Relaxed structures: Im-3m Ta(110) on Fm-3m TaC(100)

4 cells of Ta(110) on 3 of TaC(100), with [001] along [011]; the film is strained by +1.4% and −4.4% in the plane and +2.1% along its normal. The learned potential PET-MAD placed the film on the substrate, for up to three pairs of terminations. DFT then relaxed up to 6 Å on each side of the interface, with the rest of the substrate held and the rest of the film rigid, and the same atoms of each slab alone.

The strained slab of Im-3m Ta(110) alone (Ta20), relaxed in r2SCAN+rVV10:
20
Lattice="3.1504 0 0 0 9.4512 0 0 0 22.4" pbc="T T F"
Ta 1.578 1.572 6.527
Ta 0.003 3.935 6.527
Ta 1.578 6.298 6.527
Ta 0.003 8.661 6.527
Ta 0.003 1.571 8.822
Ta 1.578 3.934 8.822
Ta 0.003 6.297 8.822
Ta 1.578 8.66 8.822
Ta 1.578 1.571 11.198
Ta 0.003 3.934 11.198
Ta 1.578 6.297 11.198
Ta 0.003 8.66 11.198
Ta 0.002 1.573 13.596
Ta 1.577 3.936 13.596
Ta 0.002 6.299 13.596
Ta 1.577 8.662 13.596
Ta 1.574 1.57 15.858
Ta 3.149 3.933 15.858
Ta 1.574 6.296 15.858
Ta 3.149 8.659 15.858
